Relaxed structures from a DFT study of TiF4 adsorbed on Al-terminated Al3Ti(110)

They can include metastable forms and reference structures, such as a clean host or a free molecule. Learned potentials proposed many of the starting structures, and made any amorphous part.

A slab (Al66F4Ti19), relaxed in rev-vdW-DF2 with the first 48 atoms held:
89
Lattice="10.842 0 0 -2.7105 12.9145 0 0 0 22.5" pbc="T T F"
Al 1.355 2.152 6
Al 4.066 2.152 6
Al 6.776 2.152 6
Al 9.487 2.152 6
Al -1.355 6.457 6
Al 1.355 6.457 6
Al 4.066 6.457 6
Al 6.776 6.457 6
Al -1.355 10.762 6
Al 1.355 10.762 6
Al 4.066 10.762 6
Al 6.776 10.762 6
Al 0 0 7.355
Ti 2.711 0 7.355
Al 5.421 0 7.355
Ti 8.132 0 7.355
Ti 0 4.305 7.355
Al 2.71 4.305 7.355
Ti 5.421 4.305 7.355
Al 8.132 4.305 7.355
Al 0 8.61 7.355
Ti 2.711 8.61 7.355
Al 5.421 8.61 7.355
Ti 8.131 8.61 7.355
Al 1.355 2.152 8.71
Al 4.066 2.152 8.71
Al 6.776 2.152 8.71
Al 9.487 2.152 8.71
Al -1.355 6.457 8.71
Al 1.355 6.457 8.71
Al 4.066 6.457 8.71
Al 6.776 6.457 8.71
Al -1.355 10.762 8.71
Al 1.355 10.762 8.71
Al 4.066 10.762 8.71
Al 6.776 10.762 8.71
Ti 0 0 10.066
Al 2.711 0 10.066
Ti 5.421 0 10.066
Al 8.132 0 10.066
Al 0 4.305 10.066
Ti 2.71 4.305 10.066
Al 5.421 4.305 10.066
Ti 8.132 4.305 10.066
Ti 0 8.61 10.066
Al 2.711 8.61 10.066
Ti 5.421 8.61 10.066
Al 8.131 8.61 10.066
Al 6.775 2.145 11.411
Al 1.357 2.16 11.411
Al 4.066 2.152 11.414
Al 9.487 2.152 11.411
Al 1.354 6.457 11.407
Al 4.068 6.457 11.406
Al 6.779 6.452 11.379
Al 9.486 6.452 11.381
Al -1.357 10.767 11.379
Al 1.354 10.762 11.406
Al 4.068 10.763 11.407
Al 6.778 10.767 11.381
Ti -0.005 4.328 12.793
Ti 5.423 4.321 12.793
Ti 2.71 8.61 12.782
Ti 8.131 8.61 12.755
Ti -0.004 12.898 12.793
Ti 5.424 12.891 12.794
Al -0.018 8.609 12.886
Al 5.437 8.61 12.886
Al 0 0.028 12.954
Al 8.129 4.277 12.954
Al 2.71 4.367 13.038
Al 2.709 12.852 13.039
Al 6.81 6.449 14.013
Al 9.448 6.451 14.015
Al -1.392 10.77 14.012
Al 6.812 10.768 14.015
Al 6.769 2.145 14.065
Al 1.359 2.16 14.065
Al 4.064 2.153 14.064
Al 9.485 2.152 14.068
Al 1.284 6.48 14.142
Al 4.132 6.481 14.14
Al 1.285 10.739 14.14
Al 4.134 10.738 14.143
Ti 2.708 8.61 15.435
F 1.392 7.175 15.875
F 4.019 7.17 15.875
F 1.398 10.05 15.875
F 4.023 10.045 15.877

A slab (Al66F4Ti19), relaxed in rev-vdW-DF2 with the first 48 atoms held:
89
Lattice="10.842 0 0 -2.7105 12.9145 0 0 0 22.5" pbc="T T F"
Al 1.355 2.152 6
Al 4.066 2.152 6
Al 6.776 2.152 6
Al 9.487 2.152 6
Al -1.355 6.457 6
Al 1.355 6.457 6
Al 4.066 6.457 6
Al 6.776 6.457 6
Al -1.355 10.762 6
Al 1.355 10.762 6
Al 4.066 10.762 6
Al 6.776 10.762 6
Al 0 0 7.355
Ti 2.711 0 7.355
Al 5.421 0 7.355
Ti 8.132 0 7.355
Ti 0 4.305 7.355
Al 2.71 4.305 7.355
Ti 5.421 4.305 7.355
Al 8.132 4.305 7.355
Al 0 8.61 7.355
Ti 2.711 8.61 7.355
Al 5.421 8.61 7.355
Ti 8.131 8.61 7.355
Al 1.355 2.152 8.71
Al 4.066 2.152 8.71
Al 6.776 2.152 8.71
Al 9.487 2.152 8.71
Al -1.355 6.457 8.71
Al 1.355 6.457 8.71
Al 4.066 6.457 8.71
Al 6.776 6.457 8.71
Al -1.355 10.762 8.71
Al 1.355 10.762 8.71
Al 4.066 10.762 8.71
Al 6.776 10.762 8.71
Ti 0 0 10.066
Al 2.711 0 10.066
Ti 5.421 0 10.066
Al 8.132 0 10.066
Al 0 4.305 10.066
Ti 2.71 4.305 10.066
Al 5.421 4.305 10.066
Ti 8.132 4.305 10.066
Ti 0 8.61 10.066
Al 2.711 8.61 10.066
Ti 5.421 8.61 10.066
Al 8.131 8.61 10.066
Al 1.356 2.153 11.413
Al 4.062 2.151 11.415
Al 6.777 2.152 11.415
Al 9.491 2.154 11.415
Al 1.365 6.445 11.412
Al 9.477 6.445 11.414
Al 4.07 6.456 11.376
Al 6.77 6.458 11.378
Al -1.365 10.774 11.413
Al 1.364 10.774 11.414
Al 4.072 10.761 11.379
Al 6.772 10.763 11.377
Ti 2.726 8.607 12.735
Ti 8.115 8.612 12.735
Ti 0 4.323 12.787
Ti 5.421 4.306 12.773
Al 0 8.607 12.831
Ti 0 12.897 12.788
Ti 5.421 12.912 12.773
Al 5.421 8.609 12.922
Al -0.003 0.016 12.988
Al 5.422 0.012 12.991
Al 2.714 4.287 12.986
Al 8.13 4.291 12.988
Al 4.084 6.465 14.002
Al 6.76 6.467 14.002
Al 4.081 10.752 14.003
Al 6.757 10.753 14.003
Al 4.066 2.135 14.075
Al 1.355 2.153 14.073
Al 6.776 2.152 14.075
Al 9.486 2.17 14.073
Al 1.381 6.453 14.158
Al 9.46 6.454 14.159
Al -1.381 10.764 14.158
Al 1.381 10.764 14.158
Ti 0.001 8.61 15.447
F -1.304 7.164 15.898
F 1.306 7.165 15.897
F -1.306 10.052 15.897
F 1.307 10.05 15.898
